Relaxed structures: Fm-3m Cs2ZrCl6(111) on P63/mmc Li3P(0001)

1 cell of Cs2ZrCl6(111) on 3 of Li3P(0001), with [1-10] along [1-100]; the film is strained by +0.2% and +0.2% in the plane and +0.1% along its normal. The learned potential PET-MAD placed the film on the substrate, for up to three pairs of terminations. DFT then relaxed up to 6 Å on each side of the interface, with the rest of the substrate held and the rest of the film rigid, and the same atoms of each slab alone.

The interface (24 Cl, 8 Cs, 54 Li, 18 P and 4 Zr atoms), relaxed in r2SCAN+rVV10:
108
Lattice="0 7.3111 0 -6.3316 -3.6555 0 0 0 57.6" pbc="T T F"
Li -4.22 -2.435 6.657
Li -6.33 1.22 6.657
Li -2.109 1.22 6.657
P -2.111 -1.218 7.792
P -4.222 2.437 7.792
P -0.001 2.437 7.792
Li -4.221 0 7.905
Li 0 0 7.905
Li -2.111 3.655 7.905
Li -4.223 -2.437 9.081
Li -2.112 1.218 9.081
Li -0.002 4.874 9.081
Li -2.113 -1.218 10.316
Li -4.223 2.437 10.316
Li -0.002 2.437 10.316
P -4.221 -2.437 11.555
Li -4.221 0 11.555
Li 0 0 11.555
P -2.11 1.219 11.555
Li -2.11 3.656 11.555
P 0 4.874 11.555
Li -2.11 -1.218 12.806
Li -4.221 2.437 12.806
Li 0 2.437 12.806
Li -4.221 -2.437 14.07
Li -2.11 1.219 14.07
Li 0 4.874 14.07
P -2.11 -1.218 15.322
Li -4.221 0 15.322
Li 0 0 15.322
P -4.221 2.437 15.322
P 0 2.437 15.322
Li -2.11 3.656 15.322
Li -4.221 -2.437 16.573
Li -2.11 1.219 16.573
Li 0 4.874 16.573
Li -2.11 -1.218 17.837
Li -4.221 2.437 17.837
Li 0 2.437 17.837
P -4.221 -2.437 19.088
Li -4.221 0 19.088
Li 0 0 19.088
P -2.11 1.219 19.088
Li -2.11 3.656 19.088
P 0 4.874 19.088
Li -2.11 -1.218 20.34
Li -4.221 2.437 20.34
Li 0 2.437 20.34
Li -4.221 -2.437 21.604
Li -2.11 1.219 21.604
Li 0 4.874 21.604
P -2.11 -1.213 22.836
P -4.216 2.438 22.836
P -0.001 2.437 22.837
Li -4.22 0.003 22.851
Li 0 0.003 22.856
Li -2.11 3.657 22.858
Li -4.219 -2.428 24.084
Li -6.325 1.221 24.073
Li -2.111 1.22 24.141
Li -6.306 -1.193 25.349
Li -4.253 2.469 25.347
Li -2.098 6.054 25.346
Li -4.177 0.022 26.532
P -6.325 1.226 26.549
P -4.215 -2.43 26.575
Li -0.022 0.027 26.558
Li -2.103 3.625 26.565
P -2.105 1.225 26.734
Li -6.149 -1.089 27.826
Li -4.391 2.521 27.824
Li -2.102 5.923 27.825
Cl -5.334 -0.553 30.186
Cl -5.191 2.994 30.186
Cl -2.007 5.001 30.194
Cs -2.065 1.262 30.404
Zr -6.286 1.262 31.619
Cl -4.275 1.216 33.063
Cl -0.996 3.203 33.067
Cl -0.912 6.683 33.065
Cs -4.171 -2.39 33.158
Cs -6.277 1.27 36.099
Cl -6.188 -2.392 36.159
Cl -3.162 -0.633 36.16
Cl -3.15 3.179 36.159
Zr -4.168 -2.386 37.587
Cl -5.183 -0.639 39.017
Cl -5.171 3.171 39.017
Cl -2.148 4.931 39.017
Cs -2.057 1.269 39.078
Cs -4.167 -2.386 42.06
Cl -1.039 -0.476 42.121
Cl -4.077 1.263 42.12
Cl -1.051 3.022 42.122
Zr -2.057 1.269 43.549
Cl -3.06 -0.485 44.978
Cs -6.278 1.269 45.04
Cl -0.037 1.276 44.979
Cl -3.073 3.016 44.979
Cs -2.051 1.277 48.021
Cl -5.273 -0.461 48.124
Cl -5.277 3.009 48.12
Cl -1.951 4.925 48.122
Zr -6.278 1.275 49.585
Cs -4.164 -2.379 50.919
Cl -4.248 1.276 50.979
Cl -0.963 3.168 50.975
Cl -0.965 6.693 50.974

The strained slab of Fm-3m Cs2ZrCl6(111) alone (24 Cl, 8 Cs and 4 Zr atoms), relaxed in r2SCAN+rVV10:
36
Lattice="0 7.3111 0 -6.3316 -3.6555 0 0 0 34.56" pbc="T T F"
Cl -5.249 -0.472 6.872
Cs -2.041 1.284 6.936
Cl -5.255 3.057 6.875
Cl -1.97 4.941 6.871
Zr -6.267 1.289 8.264
Cl -4.264 1.288 9.729
Cl -0.933 3.203 9.727
Cl -0.943 6.675 9.734
Cs -4.156 -2.367 9.825
Cs -6.267 1.283 12.809
Cl -6.178 -2.379 12.869
Cl -3.152 -0.62 12.87
Cl -3.14 3.193 12.87
Zr -4.157 -2.373 14.297
Cl -5.173 -0.625 15.728
Cl -5.161 3.185 15.727
Cl -2.137 4.945 15.727
Cs -2.047 1.283 15.788
Cs -4.157 -2.372 18.77
Cl -1.029 -0.463 18.831
Cl -4.067 1.277 18.831
Cl -1.041 3.036 18.832
Zr -2.047 1.283 20.259
Cl -3.05 -0.471 21.689
Cs -6.268 1.283 21.75
Cl -0.027 1.289 21.689
Cl -3.062 3.03 21.689
Cs -2.041 1.29 24.732
Cl -5.263 -0.447 24.834
Cl -5.267 3.023 24.83
Cl -1.941 4.939 24.832
Zr -6.268 1.289 26.295
Cs -4.154 -2.365 27.629
Cl -4.238 1.289 27.689
Cl -0.953 3.182 27.686
Cl -0.955 6.707 27.684
